Relaxed point defects in CaAl2Te4 (I422)

Each is one defect in a periodic cell, named by the atoms that it adds and removes. Nearby atoms may have rearranged, and its site needn't be the most stable one. Unless it was free, the lattice is the bulk crystal's, which may come from another functional.

One Te vacancy (Al18Ca9Te35), relaxed in r2SCAN:
62
Lattice="-4.0938 4.0938 -10.0521 -20.4689 4.0938 -16.7535 -8.1876 16.3752 -6.7014" pbc="T T T"
Te -27.257 17.888 -28.544
Ca -24.59 8.316 -26.768
Al -24.578 20.521 -26.8
Al -24.497 12.446 -26.456
Te -26.03 19.109 -25.13
Te -23.113 21.918 -25.124
Al -24.415 12.366 -23.794
Al -20.459 8.227 -23.402
Al -24.574 20.512 -23.447
Ca -20.457 20.469 -23.443
Ca -20.303 12.217 -23.179
Te -23.084 10.929 -21.904
Te -21.907 14.944 -21.819
Te -19.047 17.831 -21.8
Te -23.156 19.064 -21.761
Te -21.873 6.818 -21.687
Te -18.985 9.608 -21.705
Al -24.529 12.332 -20.224
Ca -24.595 16.407 -20.178
Al -16.363 12.274 -20.051
Al -20.504 16.422 -20.127
Al -20.441 8.238 -19.972
Ca -16.361 8.19 -20.021
Te -17.84 10.876 -18.358
Te -14.917 13.723 -18.41
Te -19.047 15.004 -18.448
Te -21.918 17.854 -18.421
Te -17.783 19.03 -18.444
Te -21.846 9.68 -18.291
Te -19.007 6.907 -18.217
Ca -20.566 12.467 -17.015
Al -12.264 8.178 -16.732
Al -16.37 12.304 -16.725
Te -10.826 9.615 -15.058
Te -14.991 10.797 -15.069
Te -17.861 13.692 -15.075
Te -13.675 14.936 -15.095
Te -10.856 17.865 -15.065
Te -14.95 19.017 -15.074
Te -17.762 5.597 -15.038
Te -13.683 6.744 -15.036
Al -12.239 8.18 -13.373
Al -16.377 12.286 -13.422
Al -12.279 16.396 -13.412
Te -9.568 10.897 -11.801
Te -10.826 14.949 -11.771
Te -6.758 5.538 -11.733
Te -10.831 6.751 -11.675
Te -13.663 9.642 -11.691
Al -8.165 12.321 -10.089
Al -12.255 16.375 -10.069
Al -8.182 4.094 -10.049
Ca -12.236 12.324 -10.032
Te -9.626 5.507 -8.355
Te -5.635 6.667 -8.371
Te -6.698 10.924 -8.403
Te -9.602 13.729 -8.395
Ca -8.085 8.176 -6.739
Al -8.161 12.313 -6.706
Te -5.397 9.664 -5.23
Te -5.519 1.441 -5.019
Ca -4.069 4.118 -3.342
